Relaxed structures from a DFT study of Se on O's site in InGaZnO4 (P2/m)

They can include metastable forms and reference structures, such as a clean host or a free molecule. Learned potentials proposed many of the starting structures, and made any amorphous part.

A periodic cell (Ga24In24O95SeZn24, charge +1, net moment 1 μB), relaxed in HSE06:
168
Lattice="-6.6269 -7.6318 8.5523 -6.6422 7.5823 -8.6074 -3.3892 -9.5682 -8.6349" pbc="T T T"
O -9.966 -1.924 -14.954
O -13.363 -5.816 -12.838
O -6.701 -5.779 -12.833
O -8.359 -2.904 -12.843
O -10.009 -0.036 -12.819
O -10.014 -5.785 -12.744
O -11.671 -2.905 -12.731
O -8.305 2.81 -12.643
In -11.707 -4.847 -11.786
In -8.365 -4.824 -11.829
In -10.022 -1.936 -11.771
In -8.339 0.898 -11.654
O -6.728 -3.877 -10.757
O -8.367 -6.777 -10.68
O -11.684 -6.742 -10.721
O -10.054 -3.851 -10.686
O -8.374 -1.046 -10.694
Zn -6.282 -3.619 -8.883
Ga -8.369 -7.063 -8.825
Ga -10.297 -3.71 -8.831
Zn -11.658 -6.724 -8.73
Zn -5.048 -6.707 -8.698
Zn -8.341 -1.018 -8.705
Ga -13.352 -9.594 -8.641
Ga -14.998 -6.756 -8.643
Ga -6.684 1.841 -8.579
Ga -8.322 4.685 -8.586
O -13.377 -7.713 -8.451
O -6.734 -7.791 -8.435
Se -8.272 -4.774 -8.39
O -10.118 -1.932 -8.429
O -6.71 3.723 -8.366
O -9.984 -7.728 -8.329
O -11.68 -4.773 -8.332
O -4.9 -4.772 -8.3
O -6.593 -1.848 -8.296
O -8.281 0.909 -8.29
O -13.37 -9.6 -6.492
O -6.748 -9.599 -6.462
O -15.023 -6.759 -6.504
O -11.58 -6.677 -6.389
O -8.395 -6.726 -6.354
O -4.982 -6.654 -6.359
O -3.382 -3.867 -6.413
O -11.691 -1.029 -6.439
O -5.034 -1.018 -6.421
O -6.708 1.818 -6.432
O -8.356 4.689 -6.427
O -9.945 -9.538 -6.344
O -10.026 -3.899 -6.34
O -13.234 -3.837 -6.33
O -8.262 -0.991 -6.343
O -9.915 1.879 -6.344
O -4.921 4.779 -6.305
Ga -14.975 -10.529 -6.235
Ga -3.362 -7.622 -6.156
O -6.578 -3.799 -6.22
Zn -11.665 -10.528 -6.109
Ga -8.341 -10.52 -6.149
Zn -5.038 -10.516 -6.1
Zn -13.308 -7.661 -6.11
Ga -9.985 -7.661 -6.118
Zn -6.688 -7.663 -6.054
Ga -11.628 -4.808 -6.108
Ga -4.98 -4.78 -6.086
Ga -6.636 -1.926 -6.088
Ga -8.31 0.895 -6.147
Zn -4.984 0.922 -6.058
Zn -6.643 3.768 -6.097
Zn -9.989 -1.955 -6.04
Zn -3.332 -1.933 -6.015
Zn -8.312 -4.795 -5.877
O -8.356 -10.528 -4.212
O -10.013 -7.67 -4.183
O -11.651 -4.83 -4.173
O -4.994 -4.8 -4.152
O -13.289 -1.967 -4.193
O -6.66 -1.928 -4.153
O -8.329 0.898 -4.202
O -9.984 -13.391 -4.115
O -11.64 -10.52 -4.122
O -13.288 -7.646 -4.121
O -6.66 -7.634 -4.07
O -9.955 -1.938 -4.052
O -11.6 0.918 -4.062
O -4.961 0.914 -4.083
O -8.296 -4.783 -3.979
O -3.308 -1.926 -4.038
In -11.655 -12.456 -3.173
In -13.322 -9.564 -3.18
In -8.354 -12.429 -3.102
In -10.002 -9.577 -3.093
In -6.688 -9.56 -3.1
In -11.65 -6.723 -3.066
In -5.018 -6.692 -3.054
In -13.295 -3.874 -3.081
In -11.628 -0.998 -3.072
In -8.313 -0.991 -3.053
In -4.985 -0.982 -3.051
In -9.96 1.864 -3.056
In -6.664 1.852 -3.143
In -3.3 1.863 -3.121
In -8.331 -6.721 -3.043
In -9.99 -3.847 -3.039
In -6.643 -3.833 -3.022
In -3.334 -3.839 -3.037
In -1.667 -0.977 -3.037
O -11.719 -14.354 -2.133
O -6.7 -11.482 -2.114
O -8.356 -8.64 -2.078
O -10.007 -5.776 -2.062
O -11.663 -2.913 -2.064
O -6.662 -0.029 -2.068
O -8.355 -14.327 -1.976
O -10.008 -11.479 -1.987
O -11.657 -8.637 -1.975
O -5.023 -8.604 -1.971
O -13.304 -5.784 -1.96
O -3.363 -5.762 -2.047
O -5.003 -2.893 -2.04
O -6.661 -5.749 -1.931
O -8.312 -2.883 -1.927
O -1.67 -2.88 -1.911
O -9.958 -0.032 -1.941
O -3.32 -0.026 -1.936
Zn -6.727 -11.443 -0.129
Zn -8.324 -8.607 -0.093
Zn -9.961 -5.747 -0.088
Zn -3.339 -5.742 -0.066
Zn -11.629 -2.898 -0.092
Zn -4.988 -2.892 -0.058
Zn -6.659 -0.09 -0.086
Ga -9.945 -11.475 -0.036
Ga -11.614 -8.58 -0.027
Ga -5.073 -8.547 -0.024
Ga -6.677 -5.739 0.004
Ga -8.319 -2.895 0.003
Ga -3.309 -0.093 0.007
O -8.375 -12.456 0.162
O -10.033 -9.6 0.166
O -11.676 -6.723 0.181
O -5.069 -6.7 0.194
O -6.71 -3.864 0.199
O -8.368 -1.019 0.206
O -1.699 -1.02 0.227
O -9.966 -15.25 0.251
O -6.624 -9.527 0.288
O -8.266 -6.677 0.299
O -9.92 -3.814 0.304
O -3.282 -3.808 0.322
O -11.562 -0.957 0.298
O -4.934 -0.953 0.31
O -6.686 -5.762 2.149
O -8.33 -2.902 2.151
O -8.245 -8.576 2.252
O -9.889 -5.717 2.252
O -4.915 -2.833 2.268
Ga -8.278 -6.694 2.444
Ga -9.931 -3.831 2.411
Zn -8.305 -12.413 2.538
Ga -6.635 -9.542 2.476
Zn -6.626 -3.827 2.534
Ga -3.311 -3.821 2.461
Zn -4.987 -6.68 2.565
O -8.276 -6.705 4.386
In -6.629 -5.73 5.539
O -6.663 -7.645 6.53
Zn -6.629 -7.621 8.506

A periodic cell (Ga24In24O95SeZn24), relaxed in HSE06:
168
Lattice="-6.6269 -7.6318 8.5523 -6.6422 7.5823 -8.6074 -3.3892 -9.5682 -8.6349" pbc="T T T"
O -9.969 -1.92 -14.969
O -6.707 -5.787 -12.854
O -8.367 -2.912 -12.864
O -13.363 -5.818 -12.849
O -10.006 -5.784 -12.753
O -11.681 -2.905 -12.75
O -10.007 -0.04 -12.823
O -8.313 2.801 -12.635
In -11.705 -4.848 -11.802
In -8.357 -4.826 -11.793
In -10.023 -1.941 -11.789
In -8.344 0.885 -11.649
O -6.685 -3.86 -10.832
O -8.365 -6.791 -10.715
O -11.682 -6.736 -10.723
O -10.069 -3.848 -10.727
O -8.375 -1.062 -10.699
O -6.699 1.832 -10.495
Ga -8.365 -6.99 -8.85
Ga -10.241 -3.743 -8.868
Zn -6.343 -3.658 -8.936
Zn -11.641 -6.71 -8.721
Zn -5.061 -6.693 -8.707
Zn -8.339 -1.048 -8.706
Zn -9.981 1.826 -8.664
Ga -13.352 -9.588 -8.641
Ga -4.996 -0.968 -8.575
Ga -6.69 1.828 -8.569
Ga -8.324 4.685 -8.585
O -13.375 -7.703 -8.456
O -6.746 -7.777 -8.449
O -10.115 -1.959 -8.42
O -6.713 3.718 -8.374
O -9.964 -7.706 -8.335
O -11.658 -4.758 -8.333
Se -8.268 -4.763 -8.309
O -4.91 -4.762 -8.315
O -6.593 -1.873 -8.292
O -8.284 0.887 -8.281
O -13.374 -9.599 -6.506
O -6.746 -9.608 -6.483
O -15.027 -6.76 -6.51
O -9.949 -9.553 -6.375
O -11.586 -6.682 -6.391
O -4.981 -6.653 -6.366
O -3.376 -3.873 -6.42
O -11.702 -1.026 -6.446
O -5.028 -1.017 -6.432
O -6.709 1.814 -6.44
O -8.355 4.684 -6.437
O -13.257 -3.845 -6.335
O -8.259 -0.999 -6.334
O -9.916 1.873 -6.35
O -4.923 4.776 -6.337
Ga -14.979 -10.533 -6.246
Ga -8.341 -10.519 -6.158
Ga -3.367 -7.619 -6.16
O -8.4 -6.812 -6.191
Zn -11.665 -10.535 -6.133
Zn -5.04 -10.517 -6.113
Zn -13.308 -7.658 -6.114
Ga -9.992 -7.679 -6.1
Ga -11.651 -4.81 -6.082
Ga -4.98 -4.777 -6.084
O -10.101 -3.873 -6.147
O -6.533 -3.782 -6.14
Ga -6.628 -1.936 -6.09
Ga -8.311 0.882 -6.148
Zn -4.98 0.917 -6.067
Zn -6.638 3.766 -6.099
Zn -6.686 -7.672 -6.048
Zn -9.996 -1.958 -6.035
Zn -3.334 -1.942 -6.02
Zn -8.351 -4.824 -5.916
O -11.617 -10.511 -4.157
O -8.351 -10.528 -4.223
O -10.064 -7.699 -4.16
O -13.29 -1.974 -4.193
O -8.328 0.905 -4.204
O -9.974 -13.396 -4.135
O -13.301 -7.65 -4.125
O -6.628 -7.654 -4.054
O -11.711 -4.867 -4.139
O -4.969 -4.822 -4.139
O -6.657 -1.902 -4.143
O -11.601 0.92 -4.063
O -4.961 0.901 -4.096
O -8.29 -4.784 -3.991
O -9.957 -1.902 -4.034
O -3.31 -1.933 -4.04
In -11.648 -12.454 -3.214
In -13.317 -9.57 -3.211
In -8.352 -12.428 -3.111
In -10.005 -9.584 -3.088
In -6.684 -9.566 -3.094
In -8.337 -6.729 -3.107
In -13.306 -3.882 -3.062
In -10 -3.854 -3.108
In -6.643 -3.837 -3.063
In -11.63 -0.997 -3.063
In -9.957 1.866 -3.056
In -6.661 1.853 -3.15
In -3.3 1.861 -3.138
In -11.664 -6.737 -3.037
In -5.015 -6.7 -3.033
In -3.338 -3.847 -3.034
In -8.31 -0.988 -3.039
In -4.987 -0.983 -3.046
In -1.67 -0.98 -3.047
O -11.717 -14.351 -2.152
O -6.698 -11.489 -2.12
O -8.356 -8.635 -2.09
O -10 -5.774 -2.083
O -11.658 -2.92 -2.071
O -6.662 -0.018 -2.061
O -8.355 -14.327 -1.987
O -10.002 -11.486 -2.002
O -11.671 -8.653 -1.968
O -5.01 -8.621 -1.963
O -3.357 -5.772 -2.033
O -5.009 -2.901 -2.047
O -6.667 -5.751 -1.942
O -8.313 -2.89 -1.942
O -1.677 -2.88 -1.91
O -9.96 -0.019 -1.935
O -3.315 -0.026 -1.945
Zn -6.712 -11.453 -0.126
Zn -8.324 -8.611 -0.109
Zn -9.958 -5.753 -0.118
Zn -11.624 -2.904 -0.101
Zn -4.991 -2.895 -0.069
Zn -6.652 -0.067 -0.076
Ga -8.357 -14.334 -0.044
Ga -9.954 -11.48 -0.046
Ga -5.064 -8.569 -0.016
Ga -6.678 -5.747 -0.017
Ga -8.319 -2.9 -0.023
Ga -3.317 -0.078 0.003
O -8.376 -12.456 0.145
O -9.97 -15.243 0.236
O -10.029 -9.605 0.155
O -11.675 -6.732 0.169
O -5.072 -6.713 0.183
O -6.711 -3.871 0.198
O -8.367 -1.021 0.194
O -1.703 -1.018 0.218
O -6.63 -9.532 0.283
O -8.267 -6.683 0.298
O -9.916 -3.824 0.296
O -3.283 -3.815 0.318
O -11.565 -0.955 0.285
O -4.932 -0.96 0.293
O -6.686 -5.767 2.143
O -8.332 -2.908 2.141
O -9.889 -5.724 2.242
O -8.248 -8.582 2.252
O -4.913 -2.834 2.259
Ga -8.279 -6.7 2.429
Ga -9.933 -3.837 2.397
Zn -8.314 -12.419 2.547
Ga -6.639 -9.551 2.473
Zn -6.626 -3.831 2.512
Ga -3.313 -3.825 2.451
Zn -4.992 -6.683 2.565
O -8.274 -6.709 4.375
In -6.63 -5.73 5.532
O -6.667 -7.646 6.525
Zn -6.634 -7.615 8.503

A periodic cell (Ga24In24O95SeZn24, charge +1, net moment 1 μB), relaxed in HSE06:
168
Lattice="-6.6269 -7.6318 8.5523 -6.6422 7.5823 -8.6074 -3.3892 -9.5682 -8.6349" pbc="T T T"
O -9.951 -1.942 -14.978
Ga -8.345 -2.915 -14.723
O -13.331 -5.805 -12.844
O -6.721 -5.768 -12.799
O -8.353 -2.936 -12.806
O -10 -0.08 -12.83
O -9.988 -5.785 -12.69
O -11.642 -2.924 -12.724
O -8.266 2.805 -12.591
In -11.668 -4.838 -11.73
In -8.357 -4.826 -11.661
In -10.001 -1.983 -11.708
In -6.682 -1.971 -11.667
In -8.352 0.855 -11.695
O -11.698 -6.732 -10.692
O -6.71 -3.886 -10.664
O -8.362 -1.043 -10.693
O -10.022 -3.887 -10.589
O -8.362 -6.722 -10.549
O -6.674 1.702 -10.453
Zn -11.675 -6.709 -8.703
Zn -5.041 -6.704 -8.691
Zn -6.689 -3.857 -8.678
Ga -11.587 -0.97 -8.747
Zn -8.332 -1.016 -8.704
Ga -13.319 -9.588 -8.565
Zn -3.395 -9.561 -8.608
Ga -8.38 -6.715 -8.606
Ga -10.033 -3.867 -8.644
Ga -5.032 -1.015 -8.602
Ga -6.755 -9.567 -8.543
O -10.032 -2.002 -8.508
Ga -6.683 1.791 -8.501
O -6.729 3.691 -8.458
Ga -8.353 4.69 -8.505
O -13.384 -7.7 -8.403
O -6.764 -7.68 -8.381
O -8.427 -4.831 -8.412
O -9.98 -7.646 -8.317
O -11.637 -4.768 -8.319
O -4.967 -4.767 -8.293
O -6.635 -1.916 -8.29
O -8.31 0.903 -8.252
O -11.65 -0.996 -6.673
O -13.38 -9.62 -6.488
O -6.75 -9.598 -6.463
O -15.025 -6.728 -6.479
O -8.406 -6.719 -6.465
O -9.961 -9.535 -6.365
O -11.602 -6.653 -6.354
O -3.378 -3.851 -6.418
O -13.253 -3.769 -6.374
O -10.068 -3.847 -6.437
O -6.613 -3.818 -6.351
O -5.047 -1.036 -6.417
O -6.707 1.828 -6.434
O -8.336 4.682 -6.448
O -4.958 -6.657 -6.343
O -8.28 -0.985 -6.306
O -9.932 1.862 -6.296
O -4.93 4.769 -6.34
Ga -8.361 -10.532 -6.17
Ga -9.998 -7.653 -6.172
Ga -3.347 -7.623 -6.152
Ga -4.989 -4.774 -6.154
Zn -11.659 -10.553 -6.096
Zn -5.037 -10.514 -6.079
Zn -13.319 -7.66 -6.105
Zn -6.689 -7.635 -6.097
Ga -11.639 -4.784 -6.096
Zn -8.349 -4.779 -6.087
Ga -6.657 -1.941 -6.139
Ga -8.319 0.896 -6.117
Zn -10.018 -1.926 -6.015
Zn -3.338 -1.925 -6.004
Zn -4.982 0.899 -6.033
Zn -6.635 3.759 -6.011
Se -13.26 -2.039 -4.354
O -8.359 -10.533 -4.239
O -10 -7.68 -4.238
O -11.676 -4.828 -4.161
O -5.002 -4.779 -4.21
O -6.658 -1.947 -4.19
O -8.291 0.916 -4.176
O -10.002 -13.419 -4.118
O -11.648 -10.542 -4.116
O -13.289 -7.69 -4.127
O -6.659 -7.64 -4.121
O -8.319 -4.773 -4.102
O -9.941 -1.911 -4.023
O -3.335 -1.893 -4.013
O -11.573 0.866 -4.018
O -4.978 0.939 -4.047
In -11.666 -12.46 -3.12
In -8.362 -12.448 -3.147
In -10.004 -9.592 -3.125
In -6.687 -9.56 -3.144
In -11.636 -6.76 -3.126
In -8.336 -6.701 -3.133
In -5.012 -6.687 -3.126
In -9.981 -3.863 -3.084
In -6.665 -3.845 -3.086
In -3.351 -3.843 -3.069
In -8.271 -0.993 -3.069
In -5.028 -0.984 -3.058
In -9.934 1.889 -3.08
In -3.341 1.907 -3.061
In -6.637 1.879 -3.032
In -11.464 -0.959 -2.791
In -1.828 -0.932 -2.794
In -13.306 -4.025 -2.72
O -6.713 -11.487 -2.171
O -8.363 -8.623 -2.153
O -11.697 -14.386 -2.123
O -10.011 -5.79 -2.106
O -3.367 -5.766 -2.085
O -5.024 -2.905 -2.056
O -8.348 -14.344 -1.988
O -9.995 -11.502 -2.011
O -11.648 -8.641 -1.995
O -4.998 -8.591 -2.042
O -6.669 -5.742 -2.015
O -11.596 -2.958 -1.967
O -6.663 -0.039 -2.04
O -8.305 -2.898 -1.94
O -9.852 0.021 -1.879
O -3.42 0.034 -1.855
O -1.749 -2.9 -1.827
Zn -6.68 -11.52 -0.235
Zn -8.422 -8.537 -0.206
Ga -9.999 -11.485 -0.069
Zn -9.983 -5.755 -0.129
Ga -6.671 -5.746 -0.082
Zn -3.344 -5.737 -0.101
Zn -4.999 -2.889 -0.078
Zn -6.643 -0.022 -0.056
Ga -8.354 -14.322 -0.047
Zn -11.607 -2.922 0.012
Ga -8.309 -2.908 -0.003
O -8.382 -12.441 0.145
O -10.06 -9.619 0.112
O -6.614 -9.516 0.051
O -5.067 -6.689 0.089
O -11.671 -6.774 0.205
O -8.265 -6.628 0.227
O -6.704 -3.887 0.208
O -11.543 -0.951 0.241
O -8.34 -1.031 0.232
O -1.743 -0.986 0.203
O -9.952 -15.246 0.262
O -9.892 -3.845 0.332
O -4.95 -0.96 0.349
O -3.315 -3.825 0.371
Ga -6.668 -9.45 1.913
O -8.316 -8.536 2.042
O -6.685 -5.815 2.184
O -8.328 -2.92 2.171
O -9.897 -5.729 2.281
O -4.928 -2.847 2.297
Ga -9.923 -3.845 2.447
Ga -8.298 -6.691 2.469
Zn -6.632 -3.865 2.524
Ga -3.324 -3.833 2.462
Zn -8.318 -12.391 2.584
Zn -4.989 -6.711 2.594
O -8.323 -6.744 4.425
In -6.633 -5.76 5.508
O -6.664 -7.682 6.564
